Relaxed structures from a DFT study of one Ir atom on free-standing monolayer 1H-MoS2 with two S vacancies, one in each face and as close as they can be

They can include metastable forms and reference structures, such as a clean host or a free molecule. Learned potentials proposed many of the starting structures, and made any amorphous part.

A slab (IrMo27S52, net moment 3 μB), relaxed in r2SCAN+rVV10:
80
Lattice="14.2758 8.2421 0 -14.2758 8.2421 0 0 0 17" pbc="T T F"
S -4.749 2.741 6.814
S -1.547 2.677 6.832
S 1.545 2.676 6.832
S 4.747 2.741 6.815
S -9.545 5.51 6.826
S -6.351 5.496 6.81
S -3.165 5.478 6.812
S -0.001 5.463 6.827
S 3.162 5.478 6.812
S 6.349 5.496 6.81
S 9.542 5.51 6.826
S -11.186 8.243 6.832
S -7.951 8.243 6.812
S -4.76 8.242 6.809
S -1.586 8.237 6.811
S 1.583 8.237 6.81
S 4.757 8.242 6.808
S 7.948 8.243 6.811
S 11.184 8.243 6.831
S -6.342 10.993 6.811
S -3.164 11.005 6.812
S -0.002 11.002 6.814
S 3.161 11.005 6.811
S 6.34 10.993 6.81
S -1.547 13.807 6.831
S 1.544 13.807 6.831
Mo -1.553 0.896 8.425
Mo 1.551 0.895 8.425
Mo -3.162 3.647 8.372
Mo -0.001 3.631 8.401
Mo 3.16 3.647 8.372
Mo -6.345 3.662 8.365
Mo 6.343 3.663 8.366
Mo -11.132 6.426 8.4
Mo -7.94 6.414 8.369
Mo -4.757 6.405 8.364
Mo -1.587 6.402 8.37
Mo 1.584 6.402 8.37
Mo 4.754 6.405 8.363
Mo 7.937 6.414 8.369
Mo 11.13 6.427 8.4
Mo -9.538 9.156 8.372
Mo -6.352 9.158 8.364
Mo -3.171 9.163 8.364
Mo -0.001 9.159 8.365
Mo 3.168 9.163 8.363
Mo 6.349 9.158 8.363
Mo 9.535 9.156 8.371
Mo -4.753 11.91 8.37
Mo -1.58 11.923 8.371
Mo 1.577 11.923 8.371
Mo 4.75 11.91 8.369
Mo -0.002 14.692 8.423
S -4.759 2.747 9.92
S 4.757 2.747 9.921
S -9.52 5.495 9.932
S -6.346 5.495 9.92
S -3.173 5.485 9.923
S -0.001 5.492 9.933
S 3.17 5.485 9.923
S 6.344 5.496 9.92
S 9.518 5.496 9.932
S -7.941 8.245 9.923
S -4.76 8.242 9.916
S -1.589 8.241 9.92
S 1.586 8.242 9.92
S 4.757 8.242 9.915
S 7.938 8.246 9.922
S -6.345 10.989 9.92
S -3.166 10.995 9.923
S -0.002 10.991 9.921
S 3.163 10.995 9.922
S 6.342 10.989 9.919
S -1.58 2.702 9.957
S 1.578 2.702 9.957
S -11.147 8.258 9.957
S 11.145 8.258 9.956
S -1.552 13.766 9.956
S 1.549 13.766 9.955
Ir 14.275 8.241 10.192
